Relaxed structures: Fm-3m Pt(100) on Imma SiB3(100)

10 cells of Pt(100) on 1 of SiB3(100), with [01-3] along [001]; the film is strained by +0.8% and −0.4% in the plane and −0.2% along its normal. The learned potential PET-MAD placed the film on the substrate, for up to three pairs of terminations. DFT then relaxed up to 6 Å on each side of the interface, with the rest of the substrate held and the rest of the film rigid, and the same atoms of each slab alone.

The interface (144 B, 60 Pt and 48 Si atoms), relaxed in r2SCAN+rVV10:
252
Lattice="6.1996 0 0 0 12.5422 0 0 0 50.4" pbc="T T F"
Si 0.878 3.12 7.499
Si 5.349 9.391 7.485
B 5.392 0.054 7.968
B 5.416 6.2 7.965
B 0.81 6.325 7.974
B 0.786 12.472 7.969
B 0.09 1.461 8.357
B 0.117 4.791 8.368
B 6.113 7.732 8.358
B 6.087 11.064 8.366
B 4.787 1.018 9.242
B 4.809 5.244 9.245
B 1.415 7.292 9.245
B 1.392 11.515 9.246
B 1.468 0.83 9.263
Si 3.071 1.993 9.266
Si 3.091 4.279 9.289
B 1.488 5.439 9.275
B 4.734 7.1 9.261
Si 3.13 8.266 9.26
Si 3.109 10.549 9.287
B 4.713 11.708 9.27
B 0.035 1.424 10.192
B 0.052 4.848 10.2
B 6.164 7.695 10.192
B 6.149 11.119 10.198
B 5.236 0.046 10.708
B 5.247 6.225 10.706
B 0.963 6.318 10.709
B 0.952 12.495 10.707
Si 0.398 3.131 11.241
Si 5.808 9.403 11.241
Si 2.701 3.131 11.536
Si 3.504 9.402 11.534
B 4.063 0.028 11.97
B 4.067 6.243 11.969
B 2.137 6.299 11.971
B 2.132 12.514 11.969
B 3.08 1.409 12.515
B 3.081 4.861 12.514
B 3.12 7.68 12.515
B 3.12 11.132 12.514
B 1.681 0.869 13.431
B 4.488 0.934 13.431
Si 6.184 1.94 13.431
Si 6.184 4.332 13.431
B 4.488 5.337 13.431
B 1.681 5.402 13.431
B 4.519 7.14 13.431
B 1.712 7.205 13.431
Si 0.016 8.211 13.431
Si 0.016 10.603 13.431
B 1.712 11.608 13.431
B 4.519 11.673 13.431
B 3.084 1.414 14.358
B 3.084 4.857 14.358
B 3.116 7.685 14.358
B 3.116 11.128 14.358
B 4.062 0.02 14.894
B 2.137 6.291 14.894
B 4.062 6.251 14.894
B 2.137 12.522 14.894
Si 2.706 3.136 15.367
Si 3.494 9.407 15.367
Si 0.394 3.136 15.672
Si 5.806 9.407 15.672
B 5.237 0.02 16.145
B 0.963 6.291 16.145
B 5.237 6.251 16.145
B 0.963 12.522 16.145
B 0.016 1.414 16.681
B 0.016 4.857 16.681
B 6.184 7.685 16.681
B 6.184 11.128 16.681
B 1.419 0.869 17.608
B 4.812 0.934 17.608
Si 3.116 1.94 17.608
Si 3.116 4.332 17.608
B 4.812 5.337 17.608
B 1.419 5.402 17.608
B 4.781 7.14 17.608
B 1.388 7.205 17.608
Si 3.084 8.211 17.608
Si 3.084 10.603 17.608
B 1.388 11.608 17.608
B 4.781 11.673 17.608
B 0.016 1.414 18.534
B 0.016 4.857 18.534
B 6.184 7.685 18.534
B 6.184 11.128 18.534
B 5.237 0.02 19.07
B 0.963 6.291 19.07
B 5.237 6.251 19.07
B 0.963 12.522 19.07
Si 0.394 3.136 19.544
Si 5.806 9.407 19.544
Si 2.706 3.136 19.848
Si 3.494 9.407 19.848
B 4.062 0.02 20.321
B 2.137 6.291 20.321
B 4.062 6.251 20.321
B 2.137 12.522 20.321
B 3.084 1.414 20.858
B 3.084 4.857 20.858
B 3.116 7.685 20.858
B 3.116 11.128 20.858
B 1.681 0.869 21.784
B 4.488 0.934 21.784
Si 6.184 1.94 21.784
Si 6.184 4.332 21.784
B 4.488 5.337 21.784
B 1.681 5.402 21.784
B 4.519 7.14 21.784
B 1.712 7.205 21.784
Si 0.016 8.211 21.784
Si 0.016 10.603 21.784
B 1.712 11.608 21.784
B 4.519 11.673 21.784
B 3.084 1.414 22.71
B 3.084 4.857 22.71
B 3.116 7.685 22.71
B 3.116 11.128 22.71
B 4.062 0.02 23.247
B 2.137 6.291 23.247
B 4.062 6.251 23.247
B 2.137 12.522 23.247
Si 2.706 3.136 23.72
Si 3.494 9.407 23.72
Si 0.394 3.136 24.024
Si 5.806 9.407 24.024
B 5.237 0.02 24.497
B 0.963 6.291 24.497
B 5.237 6.251 24.497
B 0.963 12.522 24.497
B 0.016 1.414 25.034
B 0.016 4.857 25.034
B 6.184 7.685 25.034
B 6.184 11.128 25.034
B 1.419 0.869 25.96
B 4.812 0.934 25.96
Si 3.116 1.94 25.96
Si 3.116 4.332 25.96
B 4.812 5.337 25.96
B 1.419 5.402 25.96
B 4.781 7.14 25.96
B 1.388 7.205 25.96
Si 3.084 8.211 25.96
Si 3.084 10.603 25.96
B 1.388 11.608 25.96
B 4.781 11.673 25.96
B 0.018 1.426 26.892
B 0.011 4.848 26.894
B 6.188 7.696 26.891
B 6.18 11.117 26.894
B 5.244 0.029 27.415
B 0.955 6.284 27.416
B 5.243 6.264 27.416
B 0.954 12.518 27.416
Si 0.352 3.133 27.949
Si 5.848 9.398 27.95
Si 2.679 3.138 28.184
Si 3.521 9.401 28.188
B 4.067 0.04 28.659
B 2.135 6.274 28.656
B 4.064 6.279 28.659
B 2.135 12.511 28.655
B 3.053 1.423 29.194
B 3.13 4.857 29.161
B 3.069 7.7 29.2
B 3.151 11.133 29.162
B 1.634 0.822 30.109
B 4.472 0.94 30.119
B 1.685 5.353 30.092
B 4.539 5.364 30.084
B 1.65 7.136 30.107
B 4.489 7.164 30.126
B 1.71 11.579 30.088
B 4.562 11.682 30.09
Si 6.168 1.872 30.336
Si 0.002 4.315 30.281
Si 6.173 8.141 30.34
Si 0.014 10.586 30.281
B 3.009 1.413 31.009
B 3.143 4.862 30.986
B 3.034 7.677 31.017
B 3.176 11.141 30.991
B 2.2 6.242 31.518
B 2.202 12.497 31.517
B 4.028 0.034 31.553
B 4.027 6.271 31.554
Si 2.356 3.282 31.993
Si 2.356 9.573 32.005
Pt 0.091 3.075 32.383
Pt 0.089 9.343 32.383
Pt 5.317 0.497 33.164
Pt 4.031 4.346 33.202
Pt 5.313 6.769 33.162
Pt 4.042 10.618 33.204
Pt 2.826 1.487 33.272
Pt 1.385 5.424 33.282
Pt 2.826 7.769 33.268
Pt 1.386 11.689 33.282
Pt 4.67 2.37 35.123
Pt 4.667 8.639 35.129
Pt 0.878 1.083 35.184
Pt 2.113 3.513 35.163
Pt 5.831 4.808 35.198
Pt 0.877 7.355 35.182
Pt 2.113 9.785 35.166
Pt 5.831 11.078 35.202
Pt 3.373 6.081 35.276
Pt 3.374 12.349 35.279
Pt 5.246 0.448 37.147
Pt 0.281 2.932 37.137
Pt 1.502 5.424 37.143
Pt 5.245 6.717 37.147
Pt 0.28 9.201 37.138
Pt 1.501 11.696 37.144
Pt 2.768 1.688 37.156
Pt 3.994 4.176 37.157
Pt 2.767 7.958 37.157
Pt 3.994 10.447 37.159
Pt 0.9 1.047 39.089
Pt 4.619 2.302 39.089
Pt 2.139 3.556 39.089
Pt 5.859 4.81 39.089
Pt 3.379 6.064 39.089
Pt 0.9 7.319 39.089
Pt 4.619 8.573 39.089
Pt 2.139 9.827 39.089
Pt 5.859 11.081 39.089
Pt 3.379 12.335 39.089
Pt 5.241 0.421 41.043
Pt 2.761 1.675 41.043
Pt 0.281 2.929 41.043
Pt 4.001 4.183 41.043
Pt 1.521 5.438 41.043
Pt 5.241 6.692 41.043
Pt 2.761 7.946 41.043
Pt 0.281 9.2 41.043
Pt 4.001 10.454 41.043
Pt 1.521 11.709 41.043
Pt 0.902 1.049 42.95
Pt 4.622 2.304 42.95
Pt 2.142 3.558 42.95
Pt 5.862 4.812 42.95
Pt 3.382 6.066 42.95
Pt 0.902 7.321 42.95
Pt 4.622 8.575 42.95
Pt 2.142 9.829 42.95
Pt 5.862 11.083 42.95
Pt 3.382 12.337 42.95

The strained slab of Fm-3m Pt(100) alone (60 Pt atoms), relaxed in r2SCAN+rVV10:
60
Lattice="6.1996 0 0 0 12.5422 0 0 0 23.04" pbc="T T F"
Pt 5.201 0.426 6.685
Pt 2.72 1.68 6.686
Pt 0.241 2.934 6.686
Pt 3.96 4.187 6.686
Pt 1.481 5.441 6.686
Pt 5.201 6.695 6.685
Pt 2.721 7.95 6.685
Pt 0.241 9.204 6.685
Pt 3.961 10.459 6.685
Pt 1.48 11.712 6.685
Pt 0.858 1.049 8.589
Pt 4.578 2.303 8.589
Pt 2.098 3.557 8.589
Pt 5.818 4.811 8.59
Pt 3.338 6.065 8.589
Pt 0.857 7.321 8.589
Pt 4.579 8.573 8.589
Pt 2.099 9.829 8.589
Pt 5.818 11.082 8.589
Pt 3.338 12.337 8.589
Pt 5.195 0.419 10.543
Pt 2.715 1.672 10.543
Pt 0.235 2.927 10.543
Pt 3.955 4.181 10.543
Pt 1.475 5.436 10.543
Pt 5.195 6.69 10.543
Pt 2.716 7.944 10.543
Pt 0.236 9.198 10.543
Pt 3.956 10.452 10.542
Pt 1.476 11.707 10.543
Pt 0.856 1.045 12.495
Pt 4.576 2.299 12.495
Pt 2.096 3.554 12.495
Pt 5.816 4.808 12.495
Pt 3.336 6.062 12.495
Pt 0.856 7.316 12.495
Pt 4.576 8.57 12.495
Pt 2.096 9.825 12.495
Pt 5.816 11.079 12.495
Pt 3.336 12.333 12.495
Pt 5.198 0.418 14.449
Pt 2.718 1.673 14.449
Pt 0.238 2.927 14.449
Pt 3.958 4.181 14.449
Pt 1.478 5.435 14.449
Pt 5.198 6.689 14.449
Pt 2.718 7.944 14.449
Pt 0.238 9.198 14.449
Pt 3.958 10.452 14.449
Pt 1.478 11.706 14.449
Pt 0.859 1.047 16.355
Pt 4.579 2.301 16.355
Pt 2.099 3.555 16.355
Pt 5.819 4.81 16.355
Pt 3.339 6.064 16.355
Pt 0.859 7.318 16.355
Pt 4.579 8.572 16.355
Pt 2.099 9.826 16.355
Pt 5.819 11.081 16.355
Pt 3.339 12.335 16.355

The interface (144 B, 60 Pt and 48 Si atoms), relaxed in r2SCAN+rVV10:
252
Lattice="6.1996 0 0 0 12.5422 0 0 0 50.4" pbc="T T F"
Si 3.209 9.412 7.21
Si 5.437 9.403 7.747
B 0.766 0.062 8.126
B 0.764 6.2 8.124
B 5.363 0.109 8.179
B 5.361 6.152 8.179
B 6.125 7.674 8.494
B 6.126 11.131 8.496
B 0.007 1.439 8.643
B 0.007 4.824 8.641
Si 3.087 8.169 9.233
Si 3.088 10.624 9.271
B 1.453 0.928 9.435
B 1.454 5.333 9.435
B 1.397 7.182 9.395
B 1.399 11.622 9.398
B 4.759 1.021 9.49
Si 3.089 2.025 9.468
Si 3.087 4.229 9.473
B 4.755 5.235 9.488
B 4.716 7.076 9.462
B 4.718 11.726 9.463
B 6.17 7.659 10.332
B 6.172 11.147 10.336
B 0.025 1.46 10.409
B 0.023 4.801 10.407
B 5.245 0.045 10.912
B 5.244 6.218 10.909
B 0.966 6.275 10.882
B 0.968 12.529 10.884
Si 5.812 9.402 11.358
Si 0.419 3.131 11.455
Si 3.485 9.407 11.615
Si 2.733 3.134 11.729
B 2.141 6.293 12.145
B 2.143 12.517 12.145
B 4.063 0.021 12.156
B 4.062 6.246 12.155
B 3.083 1.411 12.704
B 3.082 4.859 12.706
B 3.12 7.692 12.677
B 3.121 11.119 12.682
B 1.681 0.869 13.609
B 4.488 0.934 13.609
Si 6.184 1.94 13.609
Si 6.184 4.332 13.609
B 4.488 5.337 13.609
B 1.681 5.402 13.609
B 4.519 7.14 13.609
B 1.712 7.205 13.609
Si 0.016 8.211 13.609
Si 0.016 10.603 13.609
B 1.712 11.608 13.609
B 4.519 11.673 13.609
B 3.084 1.414 14.535
B 3.084 4.857 14.535
B 3.116 7.685 14.535
B 3.116 11.128 14.535
B 4.062 0.02 15.072
B 2.137 6.291 15.072
B 4.062 6.251 15.072
B 2.137 12.522 15.072
Si 2.706 3.136 15.545
Si 3.494 9.407 15.545
Si 0.394 3.136 15.849
Si 5.806 9.407 15.849
B 5.237 0.02 16.322
B 0.963 6.291 16.322
B 5.237 6.251 16.322
B 0.963 12.522 16.322
B 0.016 1.414 16.859
B 0.016 4.857 16.859
B 6.184 7.685 16.859
B 6.184 11.128 16.859
B 1.419 0.869 17.785
B 4.812 0.934 17.785
Si 3.116 1.94 17.785
Si 3.116 4.332 17.785
B 4.812 5.337 17.785
B 1.419 5.402 17.785
B 4.781 7.14 17.785
B 1.388 7.205 17.785
Si 3.084 8.211 17.785
Si 3.084 10.603 17.785
B 1.388 11.608 17.785
B 4.781 11.673 17.785
B 0.016 1.414 18.711
B 0.016 4.857 18.711
B 6.184 7.685 18.711
B 6.184 11.128 18.711
B 5.237 0.02 19.248
B 0.963 6.291 19.248
B 5.237 6.251 19.248
B 0.963 12.522 19.248
Si 0.394 3.136 19.721
Si 5.806 9.407 19.721
Si 2.706 3.136 20.025
Si 3.494 9.407 20.025
B 4.062 0.02 20.498
B 2.137 6.291 20.498
B 4.062 6.251 20.498
B 2.137 12.522 20.498
B 3.084 1.414 21.035
B 3.084 4.857 21.035
B 3.116 7.685 21.035
B 3.116 11.128 21.035
B 1.681 0.869 21.961
B 4.488 0.934 21.961
Si 6.184 1.94 21.961
Si 6.184 4.332 21.961
B 4.488 5.337 21.961
B 1.681 5.402 21.961
B 4.519 7.14 21.961
B 1.712 7.205 21.961
Si 0.016 8.211 21.961
Si 0.016 10.603 21.961
B 1.712 11.608 21.961
B 4.519 11.673 21.961
B 3.084 1.414 22.887
B 3.084 4.857 22.887
B 3.116 7.685 22.887
B 3.116 11.128 22.887
B 4.062 0.02 23.424
B 2.137 6.291 23.424
B 4.062 6.251 23.424
B 2.137 12.522 23.424
Si 2.706 3.136 23.897
Si 3.494 9.407 23.897
Si 0.394 3.136 24.202
Si 5.806 9.407 24.202
B 5.237 0.02 24.675
B 0.963 6.291 24.675
B 5.237 6.251 24.675
B 0.963 12.522 24.675
B 0.016 1.414 25.211
B 0.016 4.857 25.211
B 6.184 7.685 25.211
B 6.184 11.128 25.211
B 1.419 0.869 26.137
B 4.812 0.934 26.137
Si 3.116 1.94 26.137
Si 3.116 4.332 26.137
B 4.812 5.337 26.137
B 1.419 5.402 26.137
B 4.781 7.14 26.137
B 1.388 7.205 26.137
Si 3.084 8.211 26.137
Si 3.084 10.603 26.137
B 1.388 11.608 26.137
B 4.781 11.673 26.137
B 0.03 1.418 27.027
B 0.001 4.867 27.075
B 6.181 7.697 27.086
B 6.183 11.109 27.066
B 5.263 0.009 27.574
B 0.948 6.289 27.62
B 5.215 6.268 27.63
B 0.959 12.51 27.578
Si 0.414 3.137 27.972
Si 5.83 9.411 28.144
Si 2.717 3.207 28.359
Si 3.497 9.408 28.418
B 4.084 0.009 28.788
B 2.162 12.52 28.789
B 2.066 6.289 28.933
B 4.048 6.308 28.94
B 3.115 1.427 29.221
B 3.147 11.145 29.4
B 3.079 4.888 29.485
B 3.01 7.737 29.465
Si 6.193 2.067 30.042
B 1.692 0.973 30.166
B 4.542 0.985 30.16
B 1.722 11.698 30.286
B 4.564 11.765 30.296
B 1.618 5.383 30.425
B 4.498 5.464 30.43
B 1.562 7.219 30.356
B 4.443 7.283 30.405
Si 0.027 10.733 30.565
Si 6.12 8.321 30.652
Si 6.138 4.402 30.908
B 3.126 1.565 30.978
B 3.154 11.285 31.198
B 3.075 4.957 31.292
B 2.945 7.764 31.289
B 2.214 0.141 31.635
B 3.979 0.199 31.673
B 2.099 6.343 31.794
B 3.89 6.404 31.81
Si 3.625 3.02 32.26
Si 0.298 1.856 32.355
Pt 6.085 9.719 32.707
Pt 2.333 8.696 33.105
Pt 5.78 3.877 33.275
Pt 3.576 11.001 33.252
Pt 0.999 12.362 33.333
Pt 4.628 1.087 33.536
Pt 3.298 4.975 33.521
Pt 0.91 6.273 33.516
Pt 4.729 7.432 33.473
Pt 2.014 2.434 33.816
Pt 4.029 9.342 35.337
Pt 1.539 10.521 35.259
Pt 2.773 6.88 35.439
Pt 0.319 8.178 35.36
Pt 5.286 11.713 35.37
Pt 2.756 0.414 35.489
Pt 4.007 3.072 35.55
Pt 5.231 5.6 35.488
Pt 0.182 1.708 35.608
Pt 1.444 4.361 35.554
Pt 4.557 1.111 37.443
Pt 2.102 2.403 37.431
Pt 3.347 4.965 37.438
Pt 0.878 6.252 37.408
Pt 4.595 7.49 37.387
Pt 2.128 8.721 37.38
Pt 5.86 9.929 37.367
Pt 3.368 11.145 37.387
Pt 0.877 12.38 37.424
Pt 5.824 3.697 37.452
Pt 2.728 0.539 39.354
Pt 0.248 1.793 39.354
Pt 3.968 3.048 39.354
Pt 1.488 4.302 39.354
Pt 5.208 5.556 39.354
Pt 2.728 6.81 39.354
Pt 0.248 8.065 39.354
Pt 3.968 9.319 39.354
Pt 1.488 10.573 39.354
Pt 5.208 11.827 39.354
Pt 4.59 1.167 41.308
Pt 2.11 2.421 41.308
Pt 5.829 3.675 41.308
Pt 3.35 4.929 41.308
Pt 0.87 6.184 41.308
Pt 4.59 7.438 41.308
Pt 2.11 8.692 41.308
Pt 5.829 9.946 41.308
Pt 3.35 11.2 41.308
Pt 0.87 12.455 41.308
Pt 2.731 0.541 43.214
Pt 0.251 1.795 43.214
Pt 3.97 3.05 43.214
Pt 1.491 4.304 43.214
Pt 5.21 5.558 43.214
Pt 2.731 6.812 43.214
Pt 0.251 8.067 43.214
Pt 3.97 9.321 43.214
Pt 1.491 10.575 43.214
Pt 5.21 11.829 43.214

The slab of Imma SiB3(100) alone (144 B and 48 Si atoms), relaxed in r2SCAN+rVV10:
192
Lattice="6.1996 0 0 0 12.5422 0 0 0 38.4" pbc="T T F"
Si 3.209 9.412 6.54
Si 5.437 9.403 7.077
B 0.766 0.062 7.456
B 5.363 0.109 7.509
B 0.764 6.2 7.454
B 5.361 6.152 7.509
B 6.125 7.674 7.824
B 6.126 11.131 7.826
B 0.007 1.439 7.973
B 0.007 4.824 7.971
Si 3.087 8.169 8.563
Si 3.088 10.624 8.601
B 1.397 7.182 8.725
B 1.399 11.622 8.728
B 1.453 0.928 8.765
B 4.759 1.021 8.82
Si 3.089 2.025 8.798
Si 3.087 4.229 8.803
B 4.755 5.235 8.818
B 1.454 5.333 8.765
B 4.716 7.076 8.792
B 4.718 11.726 8.793
B 0.025 1.46 9.739
B 0.023 4.801 9.737
B 6.17 7.659 9.662
B 6.172 11.147 9.666
B 5.245 0.045 10.242
B 5.244 6.218 10.239
B 0.966 6.275 10.212
B 0.968 12.529 10.214
Si 5.812 9.402 10.688
Si 0.419 3.131 10.785
Si 3.485 9.407 10.945
Si 2.733 3.134 11.059
B 4.063 0.021 11.486
B 4.062 6.246 11.485
B 2.141 6.293 11.475
B 2.143 12.517 11.476
B 3.083 1.411 12.034
B 3.082 4.859 12.036
B 3.12 7.692 12.007
B 3.121 11.119 12.012
B 1.681 0.869 12.939
B 4.488 0.934 12.939
Si 6.184 1.94 12.939
Si 6.184 4.332 12.939
B 4.488 5.337 12.939
B 1.681 5.402 12.939
B 4.519 7.14 12.939
B 1.712 7.205 12.939
Si 0.016 8.211 12.939
Si 0.016 10.603 12.939
B 1.712 11.608 12.939
B 4.519 11.673 12.939
B 3.084 1.414 13.865
B 3.084 4.857 13.865
B 3.116 7.685 13.865
B 3.116 11.128 13.865
B 4.062 0.02 14.402
B 2.137 6.291 14.402
B 4.062 6.251 14.402
B 2.137 12.522 14.402
Si 2.706 3.136 14.875
Si 3.494 9.407 14.875
Si 0.394 3.136 15.179
Si 5.806 9.407 15.179
B 5.237 0.02 15.652
B 0.963 6.291 15.652
B 5.237 6.251 15.652
B 0.963 12.522 15.652
B 0.016 1.414 16.189
B 0.016 4.857 16.189
B 6.184 7.685 16.189
B 6.184 11.128 16.189
B 1.419 0.869 17.115
B 4.812 0.934 17.115
Si 3.116 1.94 17.115
Si 3.116 4.332 17.115
B 4.812 5.337 17.115
B 1.419 5.402 17.115
B 4.781 7.14 17.115
B 1.388 7.205 17.115
Si 3.084 8.211 17.115
Si 3.084 10.603 17.115
B 1.388 11.608 17.115
B 4.781 11.673 17.115
B 0.016 1.414 18.041
B 0.016 4.857 18.041
B 6.184 7.685 18.041
B 6.184 11.128 18.041
B 5.237 0.02 18.578
B 0.963 6.291 18.578
B 5.237 6.251 18.578
B 0.963 12.522 18.578
Si 0.394 3.136 19.051
Si 5.806 9.407 19.051
Si 2.706 3.136 19.355
Si 3.494 9.407 19.355
B 4.062 0.02 19.828
B 2.137 6.291 19.828
B 4.062 6.251 19.828
B 2.137 12.522 19.828
B 3.084 1.414 20.365
B 3.084 4.857 20.365
B 3.116 7.685 20.365
B 3.116 11.128 20.365
B 1.681 0.869 21.291
B 4.488 0.934 21.291
Si 6.184 1.94 21.291
Si 6.184 4.332 21.291
B 4.488 5.337 21.291
B 1.681 5.402 21.291
B 4.519 7.14 21.291
B 1.712 7.205 21.291
Si 0.016 8.211 21.291
Si 0.016 10.603 21.291
B 1.712 11.608 21.291
B 4.519 11.673 21.291
B 3.084 1.414 22.218
B 3.084 4.857 22.218
B 3.116 7.685 22.218
B 3.116 11.128 22.218
B 4.062 0.02 22.754
B 2.137 6.291 22.754
B 4.062 6.251 22.754
B 2.137 12.522 22.754
Si 2.706 3.136 23.227
Si 3.494 9.407 23.227
Si 0.394 3.136 23.532
Si 5.806 9.407 23.532
B 5.237 0.02 24.005
B 0.963 6.291 24.005
B 5.237 6.251 24.005
B 0.963 12.522 24.005
B 0.016 1.414 24.541
B 0.016 4.857 24.541
B 6.184 7.685 24.541
B 6.184 11.128 24.541
B 1.419 0.869 25.468
B 4.812 0.934 25.468
Si 3.116 1.94 25.468
Si 3.116 4.332 25.468
B 4.812 5.337 25.468
B 1.419 5.402 25.468
B 4.781 7.14 25.468
B 1.388 7.205 25.468
Si 3.084 8.211 25.468
Si 3.084 10.603 25.468
B 1.388 11.608 25.468
B 4.781 11.673 25.468
B 0.019 1.431 26.408
B 0.019 4.84 26.408
B 6.184 7.688 26.38
B 6.184 11.125 26.38
B 5.243 0.022 26.936
B 5.243 6.25 26.936
B 0.96 6.292 26.927
B 0.96 12.522 26.927
Si 5.846 9.406 27.369
Si 0.336 3.136 27.485
Si 3.537 9.406 27.641
Si 2.661 3.135 27.757
B 4.058 0.015 28.203
B 2.149 6.307 28.182
B 4.058 6.254 28.203
B 2.149 12.505 28.182
B 3.075 1.388 28.74
B 3.075 4.882 28.74
B 3.12 7.731 28.673
B 3.12 11.081 28.673
B 1.617 0.825 29.639
B 1.617 5.445 29.639
B 1.661 7.275 29.608
Si 6.192 8.302 29.632
Si 6.192 10.51 29.633
B 1.661 11.537 29.608
B 4.509 0.919 29.687
B 4.509 5.35 29.686
B 4.559 7.183 29.655
B 4.559 11.629 29.655
Si 6.187 1.914 29.898
Si 6.187 4.355 29.895
B 3.107 7.632 30.446
B 3.107 11.18 30.446
B 3.037 1.415 30.573
B 3.037 4.855 30.573
B 2.269 6.364 30.944
B 2.269 12.448 30.944
B 3.859 6.316 30.983
B 3.859 12.495 30.983
Si 2.345 3.135 31.313
Si 0.101 3.136 31.909
